Relaxed structures: Pna21 MgGeN2(010) on 4H SiC(11-20)

2 cells of MgGeN2(010) on 1 of SiC(11-20), with [100] along [1-100]; the film is strained by −2.5% and −3.0% in the plane and +2.7% along its normal. The learned potential PET-MAD placed the film on the substrate, for up to three pairs of terminations. DFT then relaxed up to 6 Å on each side of the interface, with the rest of the substrate held and the rest of the film rigid, and the same atoms of each slab alone.

The interface (48 C, 24 Ge, 24 Mg, 48 N and 48 Si atoms), relaxed in r2SCAN+rVV10:
192
Lattice="5.3243 0 0 0 10.0628 0 0 0 50.4" pbc="T T F"
C 2.645 1.851 6.533
C 2.679 6.88 6.537
C 0.902 4.351 6.615
C 4.418 9.383 6.616
Si 2.85 0.123 6.775
Si 1.081 2.62 6.802
Si 2.468 5.153 6.778
Si 4.242 7.652 6.804
Si 3.545 2.509 8.024
Si 5.302 5.022 8.05
Si 1.777 7.544 8.025
C 5.302 1.866 8.071
C 3.55 4.388 8.069
C 0.02 6.898 8.071
C 1.769 9.423 8.068
Si 0.018 10.053 8.052
C 2.665 1.886 9.609
Si 0.885 2.518 9.639
C 0.871 4.41 9.621
Si 2.649 5.029 9.636
C 2.658 6.919 9.608
Si 4.438 7.549 9.64
C 4.45 9.441 9.624
Si 2.672 10.06 9.636
C 5.322 1.882 11.16
Si 3.547 2.513 11.153
C 3.547 4.406 11.157
Si 5.322 5.027 11.159
C 0.002 6.913 11.16
Si 1.776 7.545 11.153
C 1.777 9.437 11.157
Si 0.002 10.059 11.16
C 2.662 1.884 12.694
Si 0.887 2.515 12.694
C 0.887 4.407 12.694
Si 2.662 5.03 12.694
C 2.662 6.916 12.694
Si 4.437 7.546 12.694
C 4.437 9.438 12.694
Si 2.662 10.062 12.694
C 0 1.884 14.231
Si 3.549 2.515 14.231
C 3.549 4.407 14.231
Si 0 5.03 14.231
C 0 6.916 14.231
Si 1.775 7.546 14.231
C 1.775 9.438 14.231
Si 0 10.062 14.231
C 2.662 1.884 15.768
Si 0.887 2.515 15.768
C 0.887 4.407 15.768
Si 2.662 5.03 15.768
C 2.662 6.916 15.768
Si 4.437 7.546 15.768
C 4.437 9.438 15.768
Si 2.662 10.062 15.768
C 0 1.884 17.305
Si 3.549 2.515 17.305
C 3.549 4.407 17.305
Si 0 5.03 17.305
C 0 6.916 17.305
Si 1.775 7.546 17.305
C 1.775 9.438 17.305
Si 0 10.062 17.305
C 2.653 1.883 18.845
Si 0.878 2.514 18.847
C 0.883 4.406 18.839
Si 2.657 5.032 18.827
C 4.443 9.44 18.847
Si 2.665 10.059 18.841
C 2.672 6.919 18.851
Si 4.449 7.549 18.85
C 3.534 4.413 20.34
C 5.303 1.885 20.386
Si 3.53 2.524 20.381
Si 5.312 5.024 20.375
C 0.029 6.912 20.39
Si 1.803 7.558 20.398
C 1.789 9.443 20.37
Si 0.01 10.057 20.391
C 2.607 1.866 21.928
Si 0.856 2.523 21.923
C 0.871 4.41 21.916
Si 2.643 5.033 21.878
Si 4.495 7.55 21.929
C 4.458 9.428 21.937
Si 2.673 10.039 21.928
C 2.718 6.921 21.957
C 3.53 4.393 23.302
C 5.241 1.831 23.405
Si 3.488 2.585 23.38
Si 5.232 5.007 23.428
C 1.802 9.441 23.416
C 0.124 6.878 23.477
Si 1.879 7.617 23.49
Si 0.078 10.028 23.468
N 0.462 4.386 24.958
Mg 2.507 4.984 25.024
N 4.749 9.461 24.995
Mg 2.875 0.118 25.108
Ge 5.264 2.63 25.145
N 2.791 7.106 25.086
Ge 4.656 7.623 25.063
N 3.299 2.206 25.212
N 0.594 2.032 26.726
N 0.247 7.155 26.652
Ge 2.342 2.628 26.807
Ge 2.05 7.641 26.763
Mg 0.279 10.039 26.783
Mg 0.367 5.096 26.852
N 2.245 9.463 26.946
N 2.371 4.451 26.99
N 2.816 6.964 28.314
N 2.982 1.917 28.364
Ge 2.986 0.071 28.498
Mg 4.914 2.545 28.488
Ge 3.013 5.131 28.529
Mg 4.78 7.585 28.498
N 4.791 4.627 28.642
N 4.763 9.636 28.642
N 2.126 4.629 30.077
N 2.117 9.661 30.066
Ge 0.342 0.089 30.187
Mg 2.194 2.552 30.206
Ge 0.342 5.12 30.187
Mg 2.194 7.584 30.206
N 0.237 1.927 30.319
N 0.237 6.958 30.319
N 4.976 4.448 31.755
N 4.976 9.479 31.755
Mg 3.031 0.043 31.879
Ge 4.894 2.609 31.89
Mg 3.031 5.074 31.879
Ge 4.894 7.64 31.89
N 3.119 2.118 32.02
N 3.119 7.149 32.02
N 0.456 2.118 33.445
N 0.456 7.149 33.445
Mg 0.369 0.042 33.585
Ge 2.231 2.609 33.575
Mg 0.369 5.073 33.585
Ge 2.231 7.64 33.575
N 2.314 4.448 33.708
N 2.314 9.479 33.708
N 2.899 1.927 35.147
N 2.899 6.959 35.147
Ge 3.004 0.089 35.277
Mg 4.856 2.553 35.259
Ge 3.004 5.12 35.277
Mg 4.856 7.584 35.259
N 4.785 4.625 35.397
N 4.785 9.657 35.397
N 2.123 4.625 36.836
N 2.123 9.656 36.836
Ge 0.342 0.089 36.957
Mg 2.194 2.552 36.976
Ge 0.342 5.12 36.957
Mg 2.194 7.584 36.976
N 0.237 1.927 37.089
N 0.237 6.958 37.089
N 4.976 4.448 38.525
N 4.976 9.479 38.525
Mg 3.031 0.043 38.65
Mg 3.031 5.074 38.65
Ge 4.894 2.609 38.66
Ge 4.894 7.64 38.66
N 3.119 2.118 38.79
N 3.119 7.149 38.79
N 0.453 2.119 40.218
N 0.453 7.15 40.218
Mg 0.382 0.043 40.321
Ge 2.233 2.612 40.343
Mg 0.382 5.074 40.321
Ge 2.233 7.643 40.343
N 2.331 4.453 40.475
N 2.331 9.484 40.475
N 2.915 1.937 41.917
N 2.915 6.969 41.917
Ge 3.021 0.102 42.04
Ge 3.021 5.133 42.04
Mg 4.857 2.574 42.06
Mg 4.857 7.606 42.06
N 4.789 4.612 42.151
N 4.789 9.643 42.151
Ge 0.503 0.306 43.46
Ge 0.503 5.337 43.46
N 2.152 4.62 43.593
N 2.152 9.651 43.593
Mg 2.16 2.605 43.745
Mg 2.16 7.637 43.745
N 0.24 1.968 43.893
N 0.24 6.999 43.893

The strained slab of Pna21 MgGeN2(010) alone (24 Ge, 24 Mg and 48 N atoms), relaxed in r2SCAN+rVV10:
96
Lattice="5.3243 0 0 0 10.0628 0 0 0 32" pbc="T T F"
N 4.988 4.468 6.518
N 4.988 9.499 6.518
Mg 3.065 0.07 6.667
Mg 3.065 5.102 6.667
N 3.077 2.083 6.828
N 3.077 7.114 6.828
Ge 4.735 2.798 6.937
Ge 4.735 7.83 6.937
Mg 0.372 0.041 8.346
N 0.441 2.081 8.267
Mg 0.372 5.073 8.346
N 0.441 7.113 8.267
Ge 2.21 2.603 8.378
Ge 2.21 7.635 8.378
N 2.314 4.442 8.502
N 2.314 9.474 8.502
N 2.895 1.925 9.953
N 2.895 6.957 9.953
Ge 3.003 0.083 10.074
Mg 4.846 2.545 10.09
Ge 3.003 5.114 10.074
Mg 4.846 7.576 10.09
N 4.787 4.618 10.198
N 4.787 9.649 10.198
N 2.122 4.614 11.636
N 2.122 9.646 11.636
Ge 0.341 0.077 11.762
Mg 2.194 2.541 11.78
Ge 0.341 5.109 11.762
Mg 2.194 7.572 11.78
N 0.237 1.915 11.894
N 0.237 6.947 11.894
N 4.976 4.436 13.329
N 4.976 9.467 13.329
Mg 3.031 0.031 13.454
Ge 4.894 2.597 13.465
Mg 3.031 5.062 13.454
Ge 4.894 7.628 13.465
N 3.119 2.106 13.595
N 3.119 7.138 13.595
N 0.456 2.106 15.02
N 0.456 7.137 15.02
Ge 2.231 2.598 15.149
Ge 2.231 7.629 15.149
Mg 0.369 0.03 15.159
Mg 0.369 5.062 15.159
N 2.314 4.436 15.283
N 2.314 9.468 15.283
N 2.899 1.916 16.721
N 2.899 6.947 16.721
Mg 4.856 2.541 16.834
Mg 4.856 7.573 16.834
Ge 3.004 0.077 16.851
Ge 3.004 5.109 16.851
N 4.785 4.614 16.972
N 4.785 9.645 16.972
N 2.123 4.613 18.41
N 2.123 9.645 18.41
Ge 0.341 0.077 18.532
Ge 0.341 5.109 18.532
Mg 2.194 2.541 18.55
Mg 2.194 7.572 18.55
N 0.237 1.915 18.664
N 0.237 6.947 18.664
N 4.976 4.436 20.099
N 4.976 9.467 20.099
Mg 3.031 0.031 20.224
Ge 4.894 2.597 20.235
Mg 3.031 5.062 20.224
Ge 4.894 7.628 20.235
N 3.119 2.106 20.365
N 3.119 7.138 20.365
N 0.452 2.107 21.792
N 0.452 7.138 21.792
Mg 0.382 0.031 21.896
Ge 2.233 2.6 21.918
Mg 0.382 5.063 21.896
Ge 2.233 7.632 21.918
N 2.331 4.441 22.049
N 2.331 9.473 22.049
N 2.915 1.926 23.491
N 2.915 6.957 23.491
Ge 3.021 0.09 23.615
Mg 4.857 2.563 23.635
Ge 3.021 5.122 23.615
Mg 4.857 7.594 23.635
N 4.789 4.601 23.725
N 4.789 9.632 23.725
Ge 0.503 0.294 25.035
Ge 0.503 5.325 25.035
N 2.152 4.608 25.168
N 2.152 9.639 25.168
Mg 2.16 2.594 25.32
Mg 2.16 7.625 25.32
N 0.24 1.956 25.468
N 0.24 6.988 25.468

The interface (48 C, 24 Ge, 24 Mg, 48 N and 48 Si atoms), relaxed in r2SCAN+rVV10:
192
Lattice="5.3243 0 0 0 10.0628 0 0 0 50.4" pbc="T T F"
C 2.645 1.851 6.528
C 2.679 6.88 6.532
C 0.902 4.351 6.609
C 4.418 9.383 6.611
Si 2.85 0.123 6.77
Si 1.081 2.62 6.797
Si 2.468 5.153 6.773
Si 4.242 7.652 6.799
Si 3.545 2.509 8.019
Si 5.302 5.022 8.044
Si 1.777 7.544 8.019
Si 0.018 10.053 8.047
C 5.302 1.866 8.066
C 3.55 4.388 8.063
C 0.02 6.898 8.066
C 1.769 9.423 8.063
C 2.665 1.886 9.604
Si 0.885 2.518 9.634
C 0.871 4.41 9.615
Si 2.649 5.029 9.63
C 2.658 6.919 9.602
Si 4.438 7.549 9.634
C 4.45 9.441 9.618
Si 2.672 10.06 9.63
Si 3.547 2.513 11.148
Si 1.776 7.545 11.148
C 5.322 1.882 11.155
C 3.547 4.406 11.152
Si 5.322 5.027 11.154
C 0.002 6.913 11.155
C 1.777 9.437 11.152
Si 0.002 10.059 11.154
C 2.662 1.884 12.689
Si 0.887 2.515 12.689
C 0.887 4.407 12.689
Si 2.662 5.03 12.689
C 2.662 6.916 12.689
Si 4.437 7.546 12.689
C 4.437 9.438 12.689
Si 2.662 10.062 12.689
C 0 1.884 14.226
Si 3.549 2.515 14.226
C 3.549 4.407 14.226
Si 0 5.03 14.226
C 0 6.916 14.226
Si 1.775 7.546 14.226
C 1.775 9.438 14.226
Si 0 10.062 14.226
C 2.662 1.884 15.763
Si 0.887 2.515 15.763
C 0.887 4.407 15.763
Si 2.662 5.03 15.763
C 2.662 6.916 15.763
Si 4.437 7.546 15.763
C 4.437 9.438 15.763
Si 2.662 10.062 15.763
C 0 1.884 17.3
Si 3.549 2.515 17.3
C 3.549 4.407 17.3
Si 0 5.03 17.3
C 0 6.916 17.3
Si 1.775 7.546 17.3
C 1.775 9.438 17.3
Si 0 10.062 17.3
Si 2.667 0.002 18.818
C 2.654 1.887 18.836
Si 0.877 2.515 18.845
Si 2.659 5.028 18.837
C 2.67 6.913 18.832
Si 4.444 7.545 18.842
C 4.441 9.438 18.842
C 0.88 4.408 18.854
C 1.792 9.443 20.327
C 5.297 1.882 20.384
Si 3.522 2.526 20.382
C 3.534 4.41 20.367
Si 5.31 5.028 20.402
C 0.018 6.918 20.384
Si 1.792 7.554 20.363
Si 0.017 10.057 20.38
Si 2.679 0.016 21.858
C 2.614 1.898 21.918
Si 0.836 2.511 21.925
Si 2.655 5.01 21.927
C 2.71 6.894 21.889
Si 4.454 7.553 21.92
C 4.451 9.443 21.943
C 0.864 4.395 21.975
Si 1.843 7.608 23.338
C 1.792 9.423 23.263
C 3.513 4.405 23.421
C 0.059 6.874 23.401
Si 0.124 10.06 23.432
C 5.197 1.857 23.473
Si 3.424 2.563 23.486
Si 5.211 5.017 23.482
N 2.551 2.039 24.946
Ge 0.757 2.517 25.049
Mg 2.793 9.968 25.016
N 0.531 4.433 25.133
Mg 2.476 5.194 25.111
N 2.121 7.287 25.075
N 4.995 9.411 25.076
Ge 0.221 7.606 25.169
N 5.285 1.943 26.638
N 4.986 6.92 26.738
Ge 4.988 0.134 26.805
Mg 3.274 2.519 26.78
Ge 5.053 5.076 26.766
Mg 3.079 7.652 26.83
N 3.285 4.574 26.933
N 3.22 9.708 27.024
N 0.617 4.621 28.324
N 0.572 9.63 28.322
Ge 2.338 0.112 28.532
Mg 0.553 2.568 28.504
Ge 2.4 5.114 28.477
Mg 0.483 7.558 28.507
N 2.486 1.943 28.633
N 2.436 6.955 28.644
N 3.053 4.448 30.063
N 3.037 9.479 30.082
Mg 5.001 0.038 30.181
Ge 3.15 2.605 30.198
Mg 5.001 5.069 30.181
Ge 3.15 7.637 30.198
N 4.931 2.11 30.319
N 4.931 7.142 30.319
N 2.269 2.11 31.757
N 2.269 7.141 31.757
Mg 2.339 0.037 31.897
Ge 0.487 2.605 31.879
Mg 2.339 5.069 31.897
Ge 0.487 7.636 31.879
N 0.383 4.443 32.011
N 0.383 9.474 32.011
N 5.122 1.932 33.446
N 5.122 6.964 33.446
Ge 5.039 0.093 33.582
Mg 3.176 2.559 33.571
Ge 5.039 5.125 33.582
Mg 3.176 7.59 33.571
N 3.264 4.634 33.712
N 3.264 9.665 33.712
N 0.602 4.634 35.137
N 0.602 9.665 35.137
Ge 2.377 0.094 35.266
Mg 0.515 2.558 35.276
Ge 2.377 5.125 35.266
Mg 0.515 7.589 35.276
N 2.46 1.933 35.4
N 2.46 6.964 35.4
N 3.045 4.444 36.838
N 3.045 9.475 36.838
Mg 5.001 0.038 36.951
Ge 3.15 2.605 36.968
Mg 5.001 5.069 36.951
Ge 3.15 7.637 36.968
N 4.931 2.11 37.089
N 4.931 7.142 37.089
N 2.269 2.11 38.527
N 2.269 7.141 38.527
Ge 0.487 2.605 38.649
Ge 0.487 7.636 38.649
Mg 2.339 0.037 38.667
Mg 2.339 5.069 38.667
N 0.383 4.443 38.781
N 0.383 9.474 38.781
N 5.135 1.932 40.22
N 5.135 6.963 40.22
Mg 3.186 2.55 40.303
Mg 3.186 7.582 40.303
Ge 5.035 0.093 40.351
Ge 5.035 5.125 40.351
N 3.256 4.619 40.477
N 3.256 9.65 40.477
N 0.585 4.635 41.914
N 0.585 9.666 41.914
Ge 2.364 0.071 42.031
Ge 2.364 5.102 42.031
N 2.444 1.911 42.134
Mg 0.546 2.561 42.075
N 2.444 6.942 42.134
Mg 0.546 7.593 42.075
Ge 3.404 2.693 43.447
Ge 3.404 7.725 43.447
N 3.063 4.442 43.6
N 3.063 9.473 43.6
Mg 4.995 0.101 43.74
Mg 4.995 5.133 43.74
N 4.984 2.118 43.895
N 4.984 7.15 43.895

The strained slab of Pna21 MgGeN2(010) alone (24 Ge, 24 Mg and 48 N atoms), relaxed in r2SCAN+rVV10:
96
Lattice="5.3243 0 0 0 10.0628 0 0 0 32" pbc="T T F"
N 2.329 2.108 6.514
N 2.329 7.14 6.514
Mg 2.338 0.085 6.665
Mg 2.338 5.117 6.665
N 0.407 4.434 6.823
N 0.406 9.465 6.823
Ge 0.742 2.681 6.954
Ge 0.741 7.713 6.955
N 5.108 1.907 8.284
Mg 3.203 2.552 8.335
N 5.108 6.938 8.284
Mg 3.203 7.584 8.336
Ge 5.024 0.064 8.383
Ge 5.025 5.095 8.383
N 3.244 4.623 8.498
N 3.244 9.654 8.498
N 0.586 4.611 9.948
N 0.586 9.643 9.948
Ge 2.367 0.084 10.062
Mg 0.522 2.542 10.111
Ge 2.367 5.115 10.062
Mg 0.522 7.574 10.111
N 2.473 1.925 10.197
N 2.473 6.957 10.197
N 3.046 4.438 11.636
N 3.046 9.469 11.636
Mg 4.998 0.028 11.756
Ge 3.146 2.595 11.774
Mg 4.998 5.059 11.756
Ge 3.146 7.627 11.774
N 4.928 2.101 11.894
N 4.928 7.132 11.894
N 2.265 2.1 13.333
N 2.265 7.131 13.333
Mg 2.336 0.028 13.473
Ge 0.484 2.595 13.454
Mg 2.336 5.059 13.473
Ge 0.484 7.627 13.454
N 0.38 4.433 13.586
N 0.38 9.465 13.586
N 5.118 1.923 15.022
N 5.118 6.954 15.022
Mg 3.173 2.549 15.147
Mg 3.173 7.58 15.147
Ge 5.036 0.084 15.158
Ge 5.036 5.115 15.158
N 3.261 4.625 15.287
N 3.261 9.656 15.287
N 0.599 4.624 16.712
N 0.599 9.655 16.712
Ge 2.374 0.084 16.842
Ge 2.374 5.116 16.842
Mg 0.512 2.548 16.852
Mg 0.512 7.58 16.852
N 2.456 1.923 16.976
N 2.456 6.954 16.976
N 3.042 4.434 18.414
N 3.042 9.466 18.414
Mg 4.998 0.028 18.526
Ge 3.146 2.595 18.544
Mg 4.998 5.059 18.526
Ge 3.146 7.627 18.544
N 4.928 2.101 18.664
N 4.928 7.132 18.664
N 2.265 2.1 20.103
N 2.265 7.131 20.103
Mg 2.336 0.028 20.243
Ge 0.484 2.595 20.224
Mg 2.336 5.059 20.243
Ge 0.484 7.627 20.224
N 0.38 4.433 20.356
N 0.38 9.465 20.356
N 5.132 1.922 21.795
N 5.132 6.954 21.795
Ge 5.031 0.084 21.926
Mg 3.183 2.541 21.878
Ge 5.031 5.115 21.926
Mg 3.183 7.572 21.878
N 3.253 4.609 22.052
N 3.253 9.64 22.052
N 0.582 4.625 23.49
N 0.582 9.657 23.49
Ge 2.36 0.061 23.607
Mg 0.543 2.552 23.65
Ge 2.36 5.092 23.607
Mg 0.543 7.583 23.65
N 2.441 1.901 23.709
N 2.441 6.933 23.709
Ge 3.401 2.684 25.022
Ge 3.401 7.715 25.022
N 3.06 4.432 25.175
N 3.06 9.464 25.175
Mg 4.992 0.091 25.316
Mg 4.992 5.123 25.316
N 4.981 2.109 25.471
N 4.981 7.14 25.471
